Relaxed structures: BaPtBi

In BaPtBi, one Ba atom in 8 was replaced by K, Cs or La. All runs used one cell of 24 atoms, in which the atoms and the lattice relaxed.

BaPtBi (P-6m2), relaxed in PBEsol (our DFT code):
{"group": "P-6m2", "cell": {"a": 4.705, "c": 4.729}, "sites": [["Ba", "1a", 0, 0, 0], ["Bi", "1d", "1/3", "2/3", 0.5], ["Pt", "1f", "2/3", "1/3", 0.5]]}

BaPtBi (P-6m2), relaxed in SOGGA (VASP):
{"group": "P-6m2", "cell": {"a": 4.688, "c": 4.688}, "sites": [["Ba", "1a", 0, 0, 0], ["Bi", "1d", "1/3", "2/3", 0.5], ["Pt", "1f", "2/3", "1/3", 0.5]]}

BaPtBi (P-6m2), relaxed in HSE06 (our DFT code):
{"group": "P-6m2", "cell": {"a": 4.712, "c": 4.877}, "sites": [["Ba", "1a", 0, 0, 0], ["Bi", "1f", "2/3", "1/3", 0.5], ["Pt", "1d", "1/3", "2/3", 0.5]]}

BaPtBi (P-6m2), relaxed in optB88-vdW (CP2K):
{"group": "P-6m2", "cell": {"a": 4.836, "c": 4.845}, "sites": [["Ba", "1a", 0, 0, 0], ["Bi", "1f", "2/3", "1/3", 0.5], ["Pt", "1d", "1/3", "2/3", 0.5]]}

K substituting for Ba in BaPtBi (P-6m2), 1 in 8, relaxed in r2SCAN (our DFT code):
{"group": "P-6m2", "cell": {"a": 9.433, "c": 9.757}, "sites": [["Ba", "1b", 0, 0, 0.5], ["Ba", "3j", 0.5042, 0.0083, 0], ["Ba", "3k", 0.0072, 0.5036, 0.5], ["Bi", "2h", "1/3", "2/3", 0.231], ["Bi", "6n", 0.3314, 0.1657, 0.2535], ["K", "1a", 0, 0, 0], ["Pt", "2i", "2/3", "1/3", 0.2438], ["Pt", "6n", 0.1683, 0.3366, 0.258]]}

K substituting for Ba in BaPtBi (P-6m2), 1 in 8, relaxed in PBEsol (our DFT code):
{"group": "P-6m2", "cell": {"a": 9.38, "c": 9.51}, "sites": [["Ba", "1b", 0, 0, 0.5], ["Ba", "3j", 0.5073, 0.0147, 0], ["Ba", "3k", 0.0113, 0.5057, 0.5], ["Bi", "2h", "1/3", "2/3", 0.2212], ["Bi", "6n", 0.3312, 0.1656, 0.2565], ["K", "1a", 0, 0, 0], ["Pt", "2i", "2/3", "1/3", 0.2438], ["Pt", "6n", 0.169, 0.3379, 0.2583]]}

K substituting for Ba in BaPtBi (P-6m2), 1 in 8, relaxed in SOGGA (VASP):
{"group": "P-6m2", "cell": {"a": 9.348, "c": 9.412}, "sites": [["Ba", "1b", 0, 0, 0.5], ["Ba", "3j", 0.5076, 0.0152, 0], ["Ba", "3k", 0.012, 0.506, 0.5], ["Bi", "2h", "1/3", "2/3", 0.2201], ["Bi", "6n", 0.3312, 0.1656, 0.2568], ["K", "1a", 0, 0, 0], ["Pt", "2i", "2/3", "1/3", 0.2451], ["Pt", "6n", 0.1689, 0.3379, 0.2577]]}

K substituting for Ba in BaPtBi (P-6m2), 1 in 8, relaxed in HSE06 (our DFT code):
{"group": "P-6m2", "cell": {"a": 9.375, "c": 9.874}, "sites": [["Ba", "1b", 0, 0, 0.5], ["Ba", "3j", 0.5031, 0.0063, 0], ["Ba", "3k", 0.0081, 0.5041, 0.5], ["Bi", "2h", "1/3", "2/3", 0.2315], ["Bi", "6n", 0.3324, 0.1662, 0.2557], ["K", "1a", 0, 0, 0], ["Pt", "2i", "2/3", "1/3", 0.2429], ["Pt", "6n", 0.1679, 0.3357, 0.2578]]}

Cs substituting for Ba in BaPtBi (P-6m2), 1 in 8, relaxed in r2SCAN (our DFT code):
{"group": "P-6m2", "cell": {"a": 9.431, "c": 9.927}, "sites": [["Ba", "1b", 0, 0, 0.5], ["Ba", "3j", 0.5063, 0.0127, 0], ["Ba", "3k", 0.015, 0.5075, 0.5], ["Bi", "2h", "1/3", "2/3", 0.2248], ["Bi", "6n", 0.3352, 0.1676, 0.2651], ["Cs", "1a", 0, 0, 0], ["Pt", "2i", "2/3", "1/3", 0.24], ["Pt", "6n", 0.1686, 0.3371, 0.2618]]}

Cs substituting for Ba in BaPtBi (P-6m2), 1 in 8, relaxed in PBEsol (our DFT code):
{"group": "P-6m2", "cell": {"a": 9.37, "c": 9.668}, "sites": [["Ba", "1b", 0, 0, 0.5], ["Ba", "3j", 0.5087, 0.0174, 0], ["Ba", "3k", 0.0191, 0.5095, 0.5], ["Bi", "2h", "1/3", "2/3", 0.2172], ["Bi", "6n", 0.3348, 0.1674, 0.2671], ["Cs", "1a", 0, 0, 0], ["Pt", "2i", "2/3", "1/3", 0.2408], ["Pt", "6n", 0.169, 0.338, 0.2621]]}

Cs substituting for Ba in BaPtBi (P-6m2), 1 in 8, relaxed in SOGGA (VASP):
{"group": "P-6m2", "cell": {"a": 9.337, "c": 9.566}, "sites": [["Ba", "1b", 0, 0, 0.5], ["Ba", "3j", 0.0183, 0.5092, 0], ["Ba", "3k", 0.5102, 0.0204, 0.5], ["Bi", "2i", "2/3", "1/3", 0.2152], ["Bi", "6n", 0.1674, 0.3348, 0.2681], ["Cs", "1a", 0, 0, 0], ["Pt", "2h", "1/3", "2/3", 0.2425], ["Pt", "6n", 0.338, 0.169, 0.2613]]}

Cs substituting for Ba in BaPtBi (P-6m2), 1 in 8, relaxed in HSE06 (our DFT code):
{"group": "P-6m2", "cell": {"a": 9.377, "c": 10.015}, "sites": [["Ba", "1b", 0, 0, 0.5], ["Ba", "3j", 0.0097, 0.5049, 0], ["Ba", "3k", 0.5073, 0.0146, 0.5], ["Bi", "2i", "2/3", "1/3", 0.227], ["Bi", "6n", 0.1678, 0.3356, 0.2664], ["Cs", "1a", 0, 0, 0], ["Pt", "2h", "1/3", "2/3", 0.2401], ["Pt", "6n", 0.3359, 0.168, 0.2612]]}

Cs substituting for Ba in BaPtBi (P-6m2), 1 in 8, relaxed in optB88-vdW (CP2K):
{"group": "P-6m2", "cell": {"a": 9.641, "c": 9.907}, "sites": [["Ba", "1b", 0, 0, 0.5], ["Ba", "3j", 0.5079, 0.0157, 0], ["Ba", "3k", 0.0157, 0.5079, 0.5], ["Bi", "2h", "1/3", "2/3", 0.2224], ["Bi", "6n", 0.3349, 0.1674, 0.2637], ["Cs", "1a", 0, 0, 0], ["Pt", "2i", "2/3", "1/3", 0.2401], ["Pt", "6n", 0.169, 0.3381, 0.2634]]}

La substituting for Ba in BaPtBi (P-6m2), 1 in 8, relaxed in r2SCAN (our DFT code):
24
Lattice="0.0001 0 9.5404 9.4313 0.0488 0.0001 -4.6734 8.1921 -0.0001" pbc="T T T"
Pt -2.424 6.888 2.215
Bi 2.35 1.409 2.325
Bi 7.146 1.363 2.285
Pt 0.006 2.771 2.327
Bi 4.708 5.493 2.325
Pt 2.357 6.843 2.327
Pt 4.765 2.738 2.354
Bi -0.04 5.512 2.46
Ba 4.751 0.103 4.768
Ba 2.375 4.118 4.768
Ba 7.04 4.068 4.768
Ba -4.638 8.166 4.768
Bi -0.04 5.512 7.077
Bi 2.35 1.41 7.211
Pt 4.765 2.738 7.182
Pt 0.006 2.77 7.21
Bi 4.708 5.493 7.211
Pt 2.357 6.843 7.21
Bi 7.146 1.363 7.251
Pt -2.424 6.888 7.322
Ba -2.322 4.08 9.538
Ba 2.303 4.159 9.538
La -4.521 8.099 9.536
Ba 0.059 8.205 9.538

La substituting for Ba in BaPtBi (P-6m2), 1 in 8, relaxed in PBEsol (our DFT code):
24
Lattice="0.0002 -0.0001 9.2756 9.3747 0.0473 0.0002 -4.6464 8.1423 -0.0002" pbc="T T T"
Bi 2.339 1.4 2.243
Bi 7.099 1.356 2.192
Bi 4.681 5.456 2.243
Pt -2.403 6.842 2.158
Pt 4.735 2.721 2.293
Pt 0.006 2.75 2.259
Pt 2.345 6.802 2.259
Bi -0.038 5.477 2.441
Ba 4.726 0.124 4.636
Ba 6.979 4.027 4.636
Ba 2.38 4.08 4.636
Ba -4.611 8.117 4.635
Bi -0.038 5.477 6.831
Bi 2.339 1.4 7.028
Pt 4.735 2.721 6.979
Pt 0.006 2.75 7.013
Bi 4.681 5.456 7.028
Pt 2.345 6.802 7.013
Bi 7.099 1.356 7.079
Pt -2.403 6.842 7.113
Ba -2.288 4.077 9.273
Ba 2.268 4.145 9.274
La -4.518 8.063 9.273
Ba 0.049 8.125 9.273
